Relaxed structures: I-42d AgInS2(110) on F-43m InSb(110)

2 cells of AgInS2(110) on 3 of InSb(110), with [1-10] along [1-1-2]; the film is strained by +0.7% and −3.8% in the plane and +1.4% along its normal. The learned potential PET-MAD placed the film on the substrate, for up to three pairs of terminations. DFT then relaxed up to 6 Å on each side of the interface, with the rest of the substrate held and the rest of the film rigid, and the same atoms of each slab alone.

The strained slab of I-42d AgInS2(110) alone (22 Ag, 22 In and 44 S atoms), relaxed in r2SCAN+rVV10:
88
Lattice="4.6157 6.5275 0 -9.2313 6.5275 0 0 0 35.84" pbc="T T F"
S -6.34 5.546 6.903
S 0.581 5.541 6.904
S -1.836 2.335 7.441
S -4.148 8.871 7.44
In 0.275 3.436 7.921
In -2.034 9.969 7.919
Ag -4.377 6.417 8.04
Ag 2.545 6.406 8.043
Ag -7.194 6.144 9.175
Ag -0.271 6.139 9.177
In -2.962 3.044 9.505
S -7.571 8.705 9.498
S -0.65 8.703 9.49
In -5.267 9.574 9.511
S -2.763 5.508 9.648
S -5.067 12.037 9.651
S -1.774 2.278 11.55
Ag 0.63 3.092 11.649
S -6.347 5.619 11.594
S 0.576 5.619 11.595
In -3.988 6.353 11.623
In 2.935 6.354 11.624
S -4.076 8.804 11.552
Ag -1.67 9.619 11.643
Ag -2.792 3.033 13.717
S -2.867 5.561 13.662
In -7.454 6.33 13.709
In -0.53 6.33 13.709
Ag -5.099 9.56 13.717
S -5.174 12.088 13.662
S -7.508 8.79 13.759
S -0.585 8.79 13.759
In 0.626 3.066 15.818
S -6.358 5.526 15.769
S 0.565 5.526 15.769
Ag -3.951 6.295 15.818
Ag 2.973 6.295 15.818
In -1.682 9.593 15.818
S -1.71 2.295 15.868
S -4.018 8.823 15.868
In -2.838 3.066 17.923
Ag -7.407 6.297 17.93
Ag -0.484 6.297 17.93
S -7.482 8.825 17.875
S -0.559 8.825 17.875
In -5.146 9.594 17.923
S -2.893 5.526 17.972
S -5.201 12.053 17.972
S -1.742 2.263 19.982
Ag 0.665 3.031 20.032
In -3.99 6.33 20.031
In 2.934 6.33 20.031
S -4.05 8.79 19.982
Ag -1.643 9.559 20.032
S -6.326 5.559 20.082
S 0.598 5.559 20.082
Ag -2.791 3.033 22.144
S -2.867 5.561 22.089
In -7.454 6.33 22.136
In -0.53 6.33 22.136
Ag -5.099 9.56 22.144
S -5.174 12.088 22.089
S -7.508 8.79 22.186
S -0.585 8.79 22.186
In 0.605 3.053 24.227
S -6.401 5.522 24.243
S 0.522 5.522 24.243
Ag -3.992 6.315 24.207
Ag 2.932 6.315 24.207
In -1.703 9.58 24.227
S -1.737 2.324 24.304
S -4.045 8.852 24.304
S -7.415 8.699 26.189
S -0.491 8.699 26.189
In -2.86 3.191 26.346
In -5.168 9.719 26.346
S -2.813 5.646 26.358
S -5.121 12.174 26.358
Ag -7.174 6.137 26.643
Ag -0.251 6.137 26.643
Ag 0.417 3.384 27.802
Ag -1.891 9.911 27.802
In -4.478 6.531 27.916
In 2.446 6.531 27.916
S -1.832 2.355 28.408
S -4.14 8.883 28.408
S -6.352 5.534 28.936
S 0.571 5.534 28.936
